Relaxed structures from a DFT study of interstitial Na at the C core of the basal 90° Shockley partial in SiC (P63mc)

They can include metastable forms and reference structures, such as a clean host or a free molecule. Learned potentials proposed many of the starting structures, and made any amorphous part.

The defect in the dipole's cell (C448NaSi448, net moment 1 μB), relaxed in r2SCAN:
897
Lattice="19.5527 -20.1928 -1.5565 17.7566 20.1928 1.5522 0 0 12.3107" pbc="T T T"
Si 9.006 -2.362 -0.168
C 8.904 -5.484 -0.071
C 5.531 -2.909 -0.051
C 17.568 -17.968 -0.017
Si 19.354 -17.341 -0.013
C 19.445 -15.448 -0.011
Si 15.934 -14.802 -0.012
Si 21.229 -14.815 -0.009
C 15.97 -12.914 -0.011
C 21.278 -12.914 -0.008
Si 14.206 -12.288 -0.012
Si 19.508 -12.287 -0.009
Si 24.844 -12.291 -0.007
C 14.211 -10.419 -0.012
C 19.523 -10.397 -0.009
C 24.864 -10.384 -0.006
Si 12.436 -9.811 -0.012
Si 17.746 -9.772 -0.01
Si 23.083 -9.747 -0.007
Si 28.435 -9.75 -0.005
C 12.43 -7.946 -0.015
C 17.731 -7.881 -0.009
C 23.08 -7.839 -0.006
C 28.446 -7.824 -0.002
Si 8.892 -7.339 -0.041
Si 14.186 -7.304 -0.01
Si 19.498 -7.244 -0.007
Si 24.862 -7.191 -0.003
Si 30.24 -7.203 -0.011
C 14.155 -5.427 -0.005
C 19.45 -5.355 -0.005
C 24.835 -5.281 0.001
C 30.266 -5.287 -0.018
Si 10.666 -4.902 -0.021
Si 5.436 -4.792 -0.036
Si 15.894 -4.762 -0.003
Si 21.212 -4.706 -0.006
Si 32.087 -4.69 -0.011
Si 26.624 -4.615 0.035
C 10.68 -3.067 -0.012
C 15.802 -2.87 0.006
C 21.099 -2.811 -0.008
C 32.166 -2.786 -0.018
Si 14.019 -2.272 0.011
Si 3.816 -2.23 -0.01
Si 19.282 -2.201 -0.003
Si 24.647 -2.114 0.015
Si 30.378 -2.109 -0.029
C 13.798 -0.381 0.034
C 4.033 -0.331 0.045
C 19.065 -0.315 -0.002
C 36.004 -0.305 -0.011
C 26.568 -2.682 0.094
Si 11.998 0.205 0.075
Si 5.889 0.264 0.093
Si 27.167 0.536 0.373
Si 9.418 0.229 1.192
C 8.126 -2.978 1.398
Si 25.077 0.536 1.407
C 20.213 -17.978 1.526
Si 22.015 -17.352 1.527
C 22.104 -15.455 1.529
C 16.801 -15.438 1.526
Si 18.577 -14.81 1.527
Si 23.9 -14.832 1.527
C 13.324 -12.893 1.528
C 18.621 -12.915 1.529
C 23.945 -12.923 1.53
Si 16.855 -12.289 1.527
Si 22.171 -12.286 1.531
C 11.55 -10.424 1.526
C 16.865 -10.408 1.528
C 22.191 -10.388 1.532
C 27.541 -10.397 1.534
Si 9.775 -9.811 1.519
Si 15.09 -9.792 1.526
Si 20.409 -9.761 1.531
Si 25.761 -9.744 1.533
C 9.773 -7.947 1.503
C 15.078 -7.912 1.525
C 20.399 -7.862 1.532
C 25.766 -7.824 1.535
Si 11.543 -7.344 1.52
Si 16.836 -7.268 1.529
Si 22.173 -7.222 1.533
Si 27.553 -7.182 1.541
C 11.531 -5.49 1.521
C 6.28 -5.437 1.505
C 16.793 -5.384 1.532
C 22.128 -5.329 1.534
Si 8.059 -4.833 1.463
Si 13.26 -4.809 1.529
Si 18.543 -4.732 1.533
Si 23.899 -4.673 1.537
Si 29.39 -4.655 1.535
C 2.901 -2.864 1.52
C 13.196 -2.915 1.541
C 18.435 -2.839 1.536
C 23.783 -2.779 1.539
C 29.458 -2.759 1.534
Si 6.407 -2.351 1.508
Si 11.416 -2.343 1.532
Si 16.637 -2.226 1.542
Si 21.948 -2.174 1.536
Si 33.12 -2.176 1.524
C 1.332 -0.314 1.539
C 21.694 -0.292 1.534
C 33.355 -0.284 1.497
Si 3.134 0.309 1.549
Si 19.895 0.327 1.544
Si 35.153 0.334 1.518
Si 29.923 0.391 1.524
C 8.968 2.132 1.456
C 3.334 2.204 1.548
C 19.719 2.22 1.547
Si 5.16 2.814 1.55
Si 10.752 2.767 1.539
Si 21.464 2.866 1.543
Si 31.852 2.888 1.543
C 5.232 4.717 1.549
C 21.39 4.751 1.547
C 31.917 4.772 1.542
Si 7.038 5.338 1.544
Si 17.834 5.355 1.547
Si 28.421 5.452 1.548
C 17.796 7.25 1.546
C 23.116 7.285 1.546
C 28.423 7.315 1.542
Si 16.012 7.869 1.548
Si 21.341 7.892 1.544
Si 26.649 7.914 1.547
C 16.008 9.763 1.547
C 21.333 9.772 1.54
C 26.645 9.774 1.536
Si 14.232 10.402 1.549
Si 19.563 10.401 1.543
Si 24.872 10.392 1.536
C 14.257 12.308 1.549
C 19.583 12.292 1.541
C 24.876 12.262 1.527
Si 16.047 12.929 1.546
Si 21.361 12.91 1.537
C 16.104 14.823 1.546
C 21.41 14.793 1.532
Si 17.902 15.452 1.542
C 18.011 17.348 1.544
Si 16.26 17.993 1.546
C 27.562 -5.264 1.551
Si 27.664 -2.093 1.609
C 11.16 -0.44 1.598
C 16.414 -0.339 1.556
Si 14.602 0.274 1.579
C 14.383 2.17 1.56
C 30.078 2.283 1.558
C 24.905 2.387 1.553
Si 16.152 2.818 1.553
Si 26.657 2.99 1.603
C 10.685 4.671 1.551
C 16.063 4.709 1.55
C 26.66 4.844 1.574
Si 12.467 5.319 1.553
Si 23.142 5.406 1.552
C 12.442 7.229 1.55
C 7.068 7.254 1.55
Si 10.653 7.862 1.552
C 10.659 9.778 1.552
C 6.683 -0.493 1.676
C 28.154 -0.241 1.738
C 8.153 -0.464 2.33
Si 8.891 -7.343 3.039
C 8.893 -5.491 3.014
Si 10.637 -4.857 3.039
C 10.622 -2.996 3.044
Si 8.887 -2.246 3.038
Si 24.688 -2.117 3.047
C 30.817 -0.252 3.014
C 24.41 -0.236 3.004
Si 32.56 0.357 3.05
Si 7.923 2.725 3.01
C 17.565 -17.968 3.063
Si 19.354 -17.341 3.065
C 19.444 -15.448 3.067
Si 15.945 -14.789 3.066
Si 21.229 -14.816 3.067
C 15.976 -12.906 3.067
C 21.278 -12.915 3.069
Si 14.207 -12.289 3.067
Si 19.508 -12.288 3.069
Si 24.847 -12.297 3.067
C 14.211 -10.419 3.065
C 19.523 -10.398 3.069
C 24.867 -10.388 3.071
Si 12.436 -9.81 3.062
Si 17.745 -9.774 3.067
Si 28.435 -9.752 3.074
Si 23.084 -9.749 3.071
C 12.431 -7.946 3.055
C 17.731 -7.883 3.068
C 23.081 -7.84 3.072
C 28.446 -7.826 3.08
Si 14.187 -7.305 3.059
Si 19.497 -7.245 3.07
Si 24.863 -7.194 3.073
Si 30.24 -7.204 3.081
C 14.158 -5.432 3.057
C 19.449 -5.356 3.072
C 24.838 -5.285 3.073
C 30.268 -5.288 3.087
Si 5.423 -4.81 3.053
Si 15.895 -4.763 3.068
Si 21.21 -4.708 3.073
Si 32.094 -4.698 3.075
Si 26.627 -4.617 3.079
C 5.502 -2.931 3.051
C 15.804 -2.868 3.074
C 21.093 -2.816 3.073
C 32.186 -2.804 3.077
C 26.576 -2.687 3.081
Si 14.016 -2.272 3.08
Si 3.791 -2.244 3.063
Si 19.279 -2.203 3.076
Si 30.416 -2.114 3.07
C 13.753 -0.382 3.122
C 3.946 -0.343 3.091
C 19.05 -0.318 3.078
C 35.989 -0.304 3.067
Si 5.735 0.241 3.104
Si 0.484 0.322 3.079
Si 17.25 0.305 3.092
Si 22.554 0.361 3.052
C 6.046 2.142 3.068
C 11.667 2.108 3.1
C 17.061 2.198 3.093
C 22.349 2.247 3.084
C 32.704 2.25 3.075
C 27.521 2.374 3.149
Si 13.452 2.776 3.102
Si 18.818 2.841 3.086
Si 24.066 2.931 3.103
Si 34.477 2.866 3.074
Si 29.272 2.994 3.093
C 7.941 4.652 3.056
C 13.372 4.676 3.094
C 18.734 4.729 3.086
C 24.025 4.801 3.102
C 29.295 4.845 3.082
Si 9.748 5.286 3.082
Si 15.152 5.332 3.091
Si 20.495 5.375 3.085
Si 25.778 5.444 3.107
Si 31.066 5.428 3.081
C 9.752 7.214 3.089
C 15.119 7.235 3.088
C 20.46 7.264 3.083
C 25.767 7.31 3.09
Si 7.973 7.879 3.086
Si 13.331 7.86 3.091
Si 18.681 7.879 3.084
Si 23.993 7.907 3.084
Si 29.308 7.909 3.082
C 13.333 9.766 3.09
C 18.674 9.766 3.082
C 23.986 9.774 3.076
Si 11.555 10.421 3.09
Si 16.901 10.398 3.085
Si 22.217 10.398 3.079
C 11.573 12.344 3.091
C 16.925 12.297 3.084
C 22.229 12.28 3.075
Si 18.708 12.921 3.081
Si 24.005 12.885 3.068
Si 13.372 12.95 3.087
C 13.418 14.85 3.086
C 18.764 14.811 3.079
Si 20.553 15.433 3.073
Si 15.229 15.465 3.084
C 15.332 17.363 3.083
Si 18.919 17.981 3.081
Si 11.903 0.191 3.153
Si 27.873 0.562 3.444
Si 8.299 0.164 4.101
Si 8.022 -4.886 4.545
C 8.031 -3.061 4.502
Si 29.967 0.536 4.472
C 20.216 -17.977 4.602
Si 22.017 -17.351 4.604
C 22.107 -15.456 4.605
C 16.799 -15.44 4.605
Si 18.577 -14.812 4.607
Si 23.903 -14.832 4.602
C 13.321 -12.9 4.606
C 18.622 -12.916 4.608
C 23.947 -12.924 4.606
Si 16.856 -12.289 4.607
Si 22.172 -12.287 4.607
C 11.552 -10.424 4.6
C 16.865 -10.408 4.607
C 22.191 -10.389 4.609
C 27.539 -10.401 4.609
Si 9.776 -9.814 4.596
Si 15.09 -9.792 4.602
Si 20.41 -9.76 4.608
Si 25.761 -9.744 4.61
C 9.774 -7.952 4.58
C 15.078 -7.912 4.599
C 20.4 -7.861 4.609
C 25.765 -7.823 4.613
Si 11.542 -7.344 4.584
Si 16.836 -7.27 4.605
Si 22.175 -7.22 4.611
Si 27.548 -7.173 4.619
C 6.256 -5.47 4.59
C 11.534 -5.486 4.574
C 16.792 -5.385 4.606
C 22.134 -5.323 4.612
C 27.539 -5.241 4.629
Si 13.279 -4.836 4.598
Si 18.542 -4.733 4.61
Si 23.91 -4.666 4.61
Si 29.344 -4.604 4.612
C 13.246 -2.965 4.607
C 2.897 -2.862 4.607
C 18.432 -2.84 4.614
C 23.816 -2.764 4.602
C 29.34 -2.631 4.606
Si 11.482 -2.422 4.59
Si 6.384 -2.311 4.591
Si 16.636 -2.231 4.615
Si 21.958 -2.172 4.606
Si 33.131 -2.177 4.607
C 6.58 -0.408 4.639
C 1.331 -0.314 4.622
C 16.409 -0.343 4.634
C 21.695 -0.293 4.583
C 33.357 -0.286 4.604
Si 3.133 0.307 4.634
Si 14.596 0.267 4.646
Si 19.894 0.326 4.606
Si 35.152 0.334 4.612
Si 25.117 0.388 4.602
C 8.762 2.071 4.562
C 3.334 2.201 4.62
C 14.376 2.161 4.646
C 19.715 2.218 4.622
C 24.953 2.285 4.634
C 30.136 2.386 4.621
Si 10.681 2.693 4.601
Si 5.157 2.807 4.61
Si 16.148 2.814 4.635
Si 21.458 2.866 4.621
Si 31.886 2.93 4.616
C 10.643 4.617 4.629
C 5.234 4.709 4.617
C 16.06 4.705 4.63
C 21.388 4.752 4.624
C 26.657 4.83 4.649
C 31.936 4.801 4.618
Si 7.042 5.316 4.603
Si 12.444 5.29 4.629
Si 17.832 5.352 4.626
Si 23.136 5.418 4.628
Si 28.421 5.441 4.631
C 7.071 7.238 4.619
C 12.43 7.21 4.628
C 17.795 7.248 4.624
C 23.112 7.292 4.623
C 28.423 7.307 4.622
Si 10.648 7.855 4.628
Si 16.01 7.866 4.627
Si 21.338 7.893 4.622
Si 26.65 7.912 4.625
C 10.658 9.773 4.629
C 16.008 9.761 4.625
C 21.33 9.77 4.617
C 26.645 9.772 4.613
Si 14.232 10.402 4.627
Si 19.56 10.399 4.621
Si 24.871 10.387 4.614
C 14.256 12.309 4.626
C 19.578 12.289 4.619
C 24.873 12.256 4.607
Si 16.047 12.929 4.624
Si 21.355 12.903 4.615
C 16.103 14.824 4.622
C 21.398 14.784 4.612
Si 17.901 15.451 4.619
C 18.009 17.349 4.621
Si 16.256 17.992 4.623
Si 27.383 -2.063 4.676
C 11.129 -0.591 4.704
Si 26.664 2.971 4.676
C 9.599 -0.927 4.753
C 26.892 -0.233 4.801
Si 9.038 -2.369 5.892
C 17.571 -17.968 6.139
Si 19.359 -17.341 6.143
C 19.448 -15.449 6.145
Si 15.935 -14.802 6.144
Si 21.234 -14.818 6.147
C 15.971 -12.914 6.144
C 21.281 -12.916 6.147
Si 14.206 -12.288 6.143
Si 19.509 -12.288 6.146
Si 24.843 -12.292 6.145
C 14.211 -10.418 6.142
C 19.523 -10.398 6.146
C 24.864 -10.385 6.149
Si 12.436 -9.812 6.137
Si 17.746 -9.773 6.145
Si 28.434 -9.753 6.149
Si 23.082 -9.747 6.148
C 12.429 -7.947 6.127
C 17.73 -7.882 6.145
C 23.08 -7.839 6.15
Si 8.893 -7.355 6.118
Si 14.189 -7.315 6.137
Si 19.497 -7.244 6.148
Si 30.239 -7.204 6.143
C 8.904 -5.507 6.088
C 14.164 -5.446 6.137
C 19.449 -5.355 6.149
C 30.266 -5.288 6.137
Si 10.668 -4.915 6.123
Si 5.426 -4.793 6.128
Si 15.9 -4.771 6.146
Si 21.211 -4.706 6.149
Si 32.087 -4.691 6.144
C 10.711 -3.084 6.133
C 5.509 -2.896 6.139
C 21.097 -2.811 6.147
C 32.166 -2.786 6.137
Si 3.795 -2.228 6.149
Si 30.378 -2.11 6.127
C 24.233 -0.261 6.106
C 36.003 -0.305 6.145
C 30.64 -0.219 6.079
Si 22.49 0.352 6.132
Si 32.493 0.367 6.123
Si 7.838 2.767 6.132
C 7.925 4.67 6.149
Si 23.993 12.865 6.148
C 28.446 -7.826 6.152
Si 24.862 -7.192 6.152
C 24.835 -5.282 6.156
Si 26.624 -4.615 6.19
C 15.816 -2.878 6.154
C 26.568 -2.683 6.249
Si 14.035 -2.306 6.151
Si 19.279 -2.202 6.152
Si 24.647 -2.114 6.17
C 13.776 -0.413 6.199
C 3.992 -0.329 6.174
C 19.06 -0.317 6.157
Si 11.98 0.115 6.23
Si 0.486 0.323 6.158
Si 5.819 0.274 6.18
Si 17.245 0.302 6.172
Na 9.633 0.69 6.232
C 11.624 2.064 6.193
C 6.019 2.169 6.163
C 17.06 2.195 6.172
C 22.341 2.246 6.155
C 32.693 2.251 6.154
C 27.51 2.352 6.228
Si 13.427 2.763 6.18
Si 18.819 2.838 6.165
Si 24.061 2.935 6.156
Si 29.264 2.942 6.175
Si 34.474 2.863 6.156
C 13.355 4.663 6.172
C 18.733 4.726 6.165
C 24.023 4.803 6.16
C 29.289 4.813 6.168
Si 9.736 5.277 6.164
Si 15.143 5.323 6.167
Si 20.495 5.373 6.163
Si 25.778 5.441 6.181
Si 31.059 5.417 6.159
C 9.75 7.207 6.167
C 15.114 7.228 6.165
C 20.46 7.263 6.162
C 25.767 7.307 6.166
Si 7.971 7.875 6.16
Si 13.327 7.852 6.166
Si 18.68 7.877 6.163
Si 23.993 7.905 6.162
Si 29.308 7.909 6.158
C 13.333 9.759 6.166
C 18.674 9.765 6.161
C 23.985 9.771 6.155
Si 11.557 10.415 6.167
Si 16.901 10.397 6.163
Si 22.213 10.392 6.157
C 11.579 12.332 6.168
C 16.924 12.296 6.163
C 22.22 12.269 6.154
Si 13.375 12.947 6.167
Si 18.707 12.92 6.159
C 13.424 14.846 6.168
C 18.762 14.811 6.158
Si 20.55 15.435 6.154
Si 15.232 15.464 6.163
C 15.339 17.362 6.164
Si 18.915 17.981 6.163
Si 27.167 0.536 6.528
C 8.124 -2.982 7.511
Si 8.053 -4.851 7.604
Si 25.078 0.536 7.562
C 20.218 -17.977 7.686
Si 22.02 -17.352 7.692
C 22.108 -15.456 7.688
C 16.802 -15.437 7.682
Si 18.578 -14.81 7.683
Si 23.903 -14.83 7.69
C 13.325 -12.893 7.683
C 18.623 -12.915 7.684
C 23.948 -12.921 7.688
Si 16.856 -12.289 7.683
Si 22.172 -12.286 7.686
C 11.552 -10.424 7.679
C 16.865 -10.408 7.683
C 22.191 -10.387 7.687
C 27.539 -10.395 7.689
Si 9.776 -9.816 7.676
Si 15.09 -9.794 7.682
Si 20.409 -9.761 7.686
Si 25.759 -9.742 7.688
C 9.776 -7.955 7.662
C 15.077 -7.914 7.681
C 20.397 -7.862 7.687
C 25.765 -7.823 7.69
Si 11.549 -7.363 7.669
Si 16.835 -7.27 7.685
Si 22.171 -7.222 7.688
Si 27.553 -7.182 7.695
C 11.548 -5.515 7.665
C 6.279 -5.438 7.662
C 16.791 -5.386 7.688
C 22.127 -5.328 7.69
C 27.562 -5.264 7.706
Si 13.289 -4.85 7.68
Si 18.542 -4.733 7.689
Si 23.899 -4.673 7.692
Si 29.39 -4.655 7.69
C 13.269 -2.975 7.69
C 2.898 -2.856 7.686
C 18.432 -2.84 7.693
C 23.782 -2.779 7.694
C 29.458 -2.759 7.689
Si 11.517 -2.471 7.681
Si 6.438 -2.278 7.658
Si 16.632 -2.232 7.7
Si 21.946 -2.174 7.691
Si 33.12 -2.176 7.68
C 1.332 -0.312 7.697
C 16.395 -0.344 7.716
C 21.695 -0.293 7.689
C 33.356 -0.284 7.654
Si 3.133 0.313 7.703
Si 14.573 0.261 7.748
Si 19.896 0.326 7.699
Si 35.155 0.334 7.675
Si 29.924 0.391 7.679
C 3.328 2.206 7.704
C 8.741 2.169 7.721
C 14.364 2.155 7.719
C 19.72 2.218 7.702
C 30.078 2.284 7.713
C 24.906 2.386 7.708
Si 10.674 2.718 7.75
Si 5.141 2.824 7.704
Si 16.141 2.81 7.709
Si 21.464 2.866 7.698
Si 31.853 2.888 7.698
C 10.641 4.631 7.715
C 5.229 4.721 7.701
C 16.054 4.701 7.706
C 21.391 4.75 7.703
C 26.66 4.844 7.729
C 31.917 4.773 7.698
Si 7.03 5.346 7.691
Si 12.442 5.293 7.711
Si 17.829 5.351 7.703
Si 23.142 5.405 7.707
Si 28.422 5.452 7.703
C 12.43 7.211 7.706
C 17.792 7.247 7.702
C 7.067 7.256 7.697
C 23.116 7.284 7.702
C 28.424 7.315 7.697
Si 10.647 7.857 7.705
Si 16.007 7.863 7.703
Si 21.34 7.89 7.701
Si 26.649 7.912 7.702
C 10.657 9.774 7.705
C 16.007 9.76 7.702
C 21.331 9.768 7.698
C 26.645 9.771 7.691
Si 14.231 10.399 7.704
Si 19.562 10.399 7.699
Si 24.871 10.385 7.693
C 14.256 12.306 7.705
C 19.58 12.291 7.698
C 24.873 12.252 7.686
Si 16.047 12.929 7.702
Si 21.357 12.908 7.692
C 16.103 14.823 7.702
C 21.403 14.793 7.691
Si 17.901 15.451 7.699
C 18.009 17.348 7.703
Si 16.259 17.993 7.702
Si 27.665 -2.093 7.764
C 11.13 -0.629 7.81
C 6.619 -0.374 7.751
Si 26.658 2.99 7.758
C 28.154 -0.241 7.893
C 9.659 -0.776 8.121
Si 8.285 0.37 8.27
Si 9.073 -2.408 8.983
C 17.566 -17.967 9.219
Si 19.354 -17.34 9.222
C 19.444 -15.447 9.223
Si 15.945 -14.789 9.221
Si 21.23 -14.815 9.225
C 15.977 -12.906 9.223
C 21.279 -12.914 9.225
Si 14.208 -12.29 9.223
Si 19.508 -12.288 9.224
Si 24.843 -12.287 9.228
C 14.212 -10.42 9.222
C 19.522 -10.397 9.225
C 24.863 -10.382 9.228
Si 12.438 -9.814 9.219
Si 17.745 -9.774 9.224
Si 23.082 -9.746 9.226
Si 28.434 -9.75 9.23
C 12.432 -7.951 9.214
C 17.729 -7.883 9.225
C 23.08 -7.838 9.227
C 28.446 -7.824 9.236
Si 8.893 -7.343 9.194
Si 14.189 -7.313 9.222
Si 19.496 -7.245 9.226
Si 24.862 -7.193 9.229
Si 30.24 -7.203 9.236
C 8.908 -5.483 9.163
C 14.162 -5.441 9.226
C 19.447 -5.356 9.229
C 24.838 -5.285 9.228
C 30.268 -5.288 9.242
Si 10.683 -4.928 9.209
Si 5.439 -4.779 9.201
Si 15.896 -4.766 9.229
Si 21.209 -4.708 9.229
Si 32.094 -4.698 9.23
Si 26.627 -4.617 9.234
C 10.734 -3.1 9.219
C 5.537 -2.884 9.197
C 15.805 -2.871 9.24
C 21.091 -2.816 9.229
C 32.186 -2.804 9.232
C 26.576 -2.686 9.236
Si 14.018 -2.284 9.246
Si 3.805 -2.228 9.219
Si 19.276 -2.203 9.233
Si 24.688 -2.117 9.202
Si 30.415 -2.113 9.225
C 3.961 -0.327 9.25
C 19.049 -0.319 9.231
C 30.817 -0.252 9.169
C 35.994 -0.303 9.225
C 24.411 -0.236 9.158
Si 0.492 0.323 9.241
Si 17.249 0.303 9.245
Si 22.555 0.361 9.207
Si 32.56 0.357 9.205
C 17.063 2.197 9.243
C 22.35 2.247 9.239
C 32.705 2.25 9.23
Si 18.819 2.84 9.238
Si 34.478 2.867 9.229
Si 29.272 2.994 9.248
C 7.913 4.732 9.24
C 13.356 4.662 9.249
C 18.734 4.728 9.24
C 29.296 4.845 9.237
Si 15.143 5.324 9.245
Si 20.495 5.375 9.24
Si 31.066 5.428 9.236
C 9.751 7.223 9.246
C 15.114 7.23 9.243
C 20.46 7.264 9.239
C 25.767 7.309 9.245
Si 7.969 7.882 9.243
Si 13.327 7.855 9.244
Si 18.681 7.879 9.239
Si 23.993 7.906 9.241
Si 29.309 7.908 9.236
C 13.331 9.763 9.243
C 18.675 9.767 9.238
C 23.986 9.772 9.233
Si 11.554 10.421 9.244
Si 16.901 10.398 9.24
Si 22.217 10.398 9.234
C 11.573 12.344 9.245
C 16.926 12.297 9.24
C 22.228 12.281 9.23
Si 18.709 12.923 9.237
Si 24.004 12.882 9.222
Si 13.372 12.95 9.242
C 13.418 14.85 9.241
C 18.765 14.813 9.237
Si 20.552 15.44 9.231
Si 15.229 15.466 9.24
C 15.332 17.364 9.24
Si 18.916 17.983 9.242
C 13.711 -0.394 9.297
Si 5.741 0.285 9.278
C 11.618 2.073 9.273
C 6.021 2.188 9.25
C 27.521 2.374 9.304
Si 13.429 2.758 9.258
Si 7.853 2.859 9.251
Si 24.067 2.93 9.258
C 24.026 4.801 9.257
Si 9.738 5.301 9.253
Si 25.779 5.444 9.263
Si 11.825 0.16 9.37
Si 27.872 0.562 9.599
C 8.148 -2.927 10.595
Si 8.335 0.37 10.597
Si 29.966 0.536 10.627
C 9.775 -7.95 10.737
C 6.291 -5.426 10.734
Si 8.065 -4.827 10.689
Si 6.434 -2.263 10.73
C 21.697 -0.293 10.737
C 20.215 -17.975 10.76
Si 22.016 -17.349 10.767
C 22.105 -15.453 10.764
C 16.799 -15.439 10.76
Si 18.576 -14.811 10.762
Si 23.9 -14.828 10.768
C 13.321 -12.9 10.762
C 18.621 -12.915 10.763
C 23.945 -12.92 10.766
Si 16.856 -12.289 10.763
Si 22.171 -12.285 10.764
C 11.552 -10.422 10.758
C 16.865 -10.407 10.763
C 22.19 -10.386 10.765
C 27.539 -10.394 10.768
Si 9.775 -9.813 10.753
Si 15.09 -9.791 10.762
Si 20.409 -9.759 10.764
Si 25.76 -9.74 10.767
C 15.076 -7.911 10.762
C 20.399 -7.86 10.765
C 25.764 -7.821 10.769
Si 11.549 -7.359 10.754
Si 16.835 -7.268 10.764
Si 22.174 -7.219 10.766
Si 27.548 -7.172 10.774
C 11.545 -5.51 10.756
C 16.791 -5.384 10.768
C 22.134 -5.323 10.767
C 27.54 -5.24 10.785
Si 13.276 -4.83 10.764
Si 18.541 -4.732 10.768
Si 23.91 -4.665 10.766
Si 29.344 -4.603 10.767
C 2.908 -2.854 10.76
C 13.23 -2.945 10.78
C 18.43 -2.839 10.773
C 23.817 -2.764 10.757
C 29.34 -2.631 10.761
Si 11.464 -2.414 10.786
Si 16.634 -2.228 10.778
Si 21.959 -2.172 10.761
Si 33.131 -2.177 10.762
Si 27.383 -2.063 10.831
C 6.593 -0.363 10.815
C 1.348 -0.312 10.785
C 16.413 -0.341 10.783
C 33.357 -0.285 10.76
Si 3.159 0.31 10.808
Si 14.601 0.27 10.801
Si 19.896 0.327 10.759
Si 35.153 0.335 10.768
Si 25.117 0.387 10.758
C 3.342 2.204 10.793
C 8.77 2.214 10.766
C 14.386 2.166 10.786
C 19.716 2.219 10.775
C 24.953 2.285 10.79
C 30.135 2.386 10.776
Si 10.665 2.705 10.801
Si 5.163 2.817 10.807
Si 16.153 2.817 10.782
Si 21.458 2.866 10.775
Si 31.886 2.931 10.772
Si 26.664 2.971 10.832
C 10.648 4.636 10.788
C 5.235 4.72 10.79
C 16.063 4.707 10.781
C 21.388 4.752 10.778
C 26.658 4.831 10.805
C 31.936 4.802 10.773
Si 12.445 5.298 10.787
Si 7.033 5.354 10.792
Si 17.834 5.354 10.779
Si 23.136 5.419 10.783
Si 28.422 5.442 10.786
C 12.432 7.217 10.784
C 17.795 7.25 10.778
C 7.067 7.263 10.786
C 23.113 7.293 10.779
C 28.423 7.308 10.778
Si 10.65 7.865 10.784
Si 16.01 7.867 10.779
Si 21.339 7.895 10.778
Si 26.65 7.911 10.781
C 10.658 9.779 10.783
C 16.008 9.763 10.779
C 21.332 9.774 10.774
C 26.646 9.771 10.77
Si 14.232 10.403 10.78
Si 19.563 10.403 10.776
Si 24.872 10.389 10.77
C 14.256 12.31 10.78
C 19.584 12.295 10.775
C 24.877 12.26 10.761
Si 16.047 12.93 10.779
Si 21.362 12.914 10.77
C 16.103 14.825 10.778
C 21.413 14.801 10.767
Si 17.901 15.454 10.776
C 18.009 17.352 10.78
Si 16.256 17.994 10.78
C 11.044 -0.568 10.99
C 26.892 -0.233 10.956
C 9.52 -0.519 11.681
C 30.639 -0.219 12.234
C 24.233 -0.26 12.262
Si 0.488 0.324 12.313
Si 17.253 0.305 12.322
Si 22.489 0.352 12.288
Si 32.492 0.367 12.277
C 11.681 2.112 12.318
C 6.076 2.171 12.347
C 17.064 2.199 12.322
C 22.34 2.247 12.31
C 32.692 2.251 12.309
Si 7.929 2.794 12.323
Si 13.46 2.786 12.322
Si 18.821 2.84 12.318
Si 24.06 2.935 12.312
Si 29.263 2.942 12.331
Si 34.472 2.864 12.311
C 7.935 4.7 12.326
C 13.375 4.683 12.323
C 18.735 4.728 12.318
C 24.022 4.803 12.315
C 29.289 4.814 12.324
Si 9.749 5.303 12.327
Si 15.155 5.334 12.32
Si 20.496 5.375 12.318
Si 25.778 5.442 12.336
Si 31.059 5.417 12.314
C 9.754 7.226 12.323
C 15.121 7.237 12.319
C 20.461 7.265 12.316
C 25.767 7.308 12.322
Si 7.972 7.886 12.324
Si 13.333 7.861 12.32
Si 18.682 7.88 12.317
Si 23.993 7.907 12.318
Si 29.308 7.91 12.314
C 13.335 9.766 12.32
C 18.675 9.768 12.315
C 23.987 9.775 12.31
Si 11.558 10.418 12.323
Si 16.902 10.399 12.317
Si 22.219 10.402 12.311
C 11.579 12.334 12.324
C 16.926 12.299 12.317
C 22.233 12.286 12.307
Si 13.375 12.948 12.322
Si 18.71 12.924 12.314
Si 24.01 12.89 12.298
C 13.424 14.847 12.323
C 18.767 14.814 12.313
Si 20.557 15.441 12.308
Si 15.232 15.465 12.319
C 15.338 17.363 12.32
Si 18.923 17.983 12.319
C 27.51 2.352 12.383
